Relaxed structures: Ba2BiI

In Ba2BiI, every I atom was replaced by Cl or Br. Each began in the structure of Ba2BiI, and the atoms and the lattice relaxed within its symmetry.

Ba2BiI (R-3m), relaxed in HSE06 (VASP):
{"group": "R-3m", "cell": {"a": 5.131, "c": 24.942}, "sites": [["Ba", "6c", 0, 0, 0.2605], ["Bi", "3a", 0, 0, 0], ["I", "3b", 0, 0, 0.5]]}

Ba2BiI (R-3m), relaxed in PBEsol (VASP):
{"group": "R-3m", "cell": {"a": 5.054, "c": 24.244}, "sites": [["Ba", "6c", 0, 0, 0.2586], ["Bi", "3a", 0, 0, 0], ["I", "3b", 0, 0, 0.5]]}

Ba2BiI (R-3m), relaxed in r2SCAN+rVV10 (VASP):
{"group": "R-3m", "cell": {"a": 5.106, "c": 24.507}, "sites": [["Ba", "6c", 0, 0, 0.2591], ["Bi", "3a", 0, 0, 0], ["I", "3b", 0, 0, 0.5]]}

Ba2BiI (R-3m), relaxed in SCAN+rVV10 (VASP):
{"group": "R-3m", "cell": {"a": 5.087, "c": 24.598}, "sites": [["Ba", "6c", 0, 0, 0.2594], ["Bi", "3a", 0, 0, 0], ["I", "3b", 0, 0, 0.5]]}

Ba2BiCl (R-3m), relaxed in PBEsol (VASP):
{"group": "R-3m", "cell": {"a": 4.965, "c": 21.754}, "sites": [["Ba", "6c", 0, 0, 0.2484], ["Bi", "3a", 0, 0, 0], ["Cl", "3b", 0, 0, 0.5]]}

Ba2BiCl (R-3m), relaxed in r2SCAN (VASP):
{"group": "R-3m", "cell": {"a": 5.047, "c": 22.24}, "sites": [["Ba", "6c", 0, 0, 0.25], ["Bi", "3a", 0, 0, 0], ["Cl", "3b", 0, 0, 0.5]]}

Ba2BiCl (R-3m), relaxed in r2SCAN+rVV10 (VASP):
{"group": "R-3m", "cell": {"a": 5.046, "c": 21.48}, "sites": [["Ba", "6c", 0, 0, 0.2479], ["Bi", "3a", 0, 0, 0], ["Cl", "3b", 0, 0, 0.5]]}

Ba2BiCl (R-3m), relaxed in SCAN+rVV10 (VASP):
{"group": "R-3m", "cell": {"a": 5.017, "c": 21.656}, "sites": [["Ba", "6c", 0, 0, 0.2483], ["Bi", "3a", 0, 0, 0], ["Cl", "3b", 0, 0, 0.5]]}

Ba2BiBr (R-3m), relaxed in PBEsol (VASP):
{"group": "R-3m", "cell": {"a": 4.999, "c": 22.855}, "sites": [["Ba", "6c", 0, 0, 0.253], ["Bi", "3a", 0, 0, 0], ["Br", "3b", 0, 0, 0.5]]}

Ba2BiBr (R-3m), relaxed in r2SCAN (VASP):
{"group": "R-3m", "cell": {"a": 5.079, "c": 23.397}, "sites": [["Ba", "6c", 0, 0, 0.2545], ["Bi", "3a", 0, 0, 0], ["Br", "3b", 0, 0, 0.5]]}

Ba2BiBr (R-3m), relaxed in r2SCAN+rVV10 (VASP):
{"group": "R-3m", "cell": {"a": 5.062, "c": 22.883}, "sites": [["Ba", "6c", 0, 0, 0.2531], ["Bi", "3a", 0, 0, 0], ["Br", "3b", 0, 0, 0.5]]}

Ba2BiBr (R-3m), relaxed in SCAN+rVV10 (VASP):
{"group": "R-3m", "cell": {"a": 5.04, "c": 23.0}, "sites": [["Ba", "6c", 0, 0, 0.2536], ["Bi", "3a", 0, 0, 0], ["Br", "3b", 0, 0, 0.5]]}

Ba2BiBr (R-3m), held on the lattice of Ba2BiI, relaxed in HSE06 (VASP):
{"group": "R-3m", "cell": {"a": 5.131, "c": 24.942}, "sites": [["Ba", "6c", 0, 0, 0.2585], ["Bi", "3a", 0, 0, 0], ["Br", "3b", 0, 0, 0.5]]}

Ba2BiBr (R-3m), held on the lattice of Ba2BiI, relaxed in PBEsol (VASP):
{"group": "R-3m", "cell": {"a": 5.054, "c": 24.244}, "sites": [["Ba", "6c", 0, 0, 0.2562], ["Bi", "3a", 0, 0, 0], ["Br", "3b", 0, 0, 0.5]]}

Ba2BiBr (R-3m), held on the lattice of Ba2BiI, relaxed in r2SCAN (VASP):
{"group": "R-3m", "cell": {"a": 5.136, "c": 24.877}, "sites": [["Ba", "6c", 0, 0, 0.2577], ["Bi", "3a", 0, 0, 0], ["Br", "3b", 0, 0, 0.5]]}

Ba2BiBr (R-3m), held on the lattice of Ba2BiI, relaxed in r2SCAN+rVV10 (VASP):
{"group": "R-3m", "cell": {"a": 5.107, "c": 24.517}, "sites": [["Ba", "6c", 0, 0, 0.2566], ["Bi", "3a", 0, 0, 0], ["Br", "3b", 0, 0, 0.5]]}

Ba2BiBr (R-3m), held on the lattice of Ba2BiI, relaxed in SCAN+rVV10 (VASP):
{"group": "R-3m", "cell": {"a": 5.087, "c": 24.597}, "sites": [["Ba", "6c", 0, 0, 0.2568], ["Bi", "3a", 0, 0, 0], ["Br", "3b", 0, 0, 0.5]]}
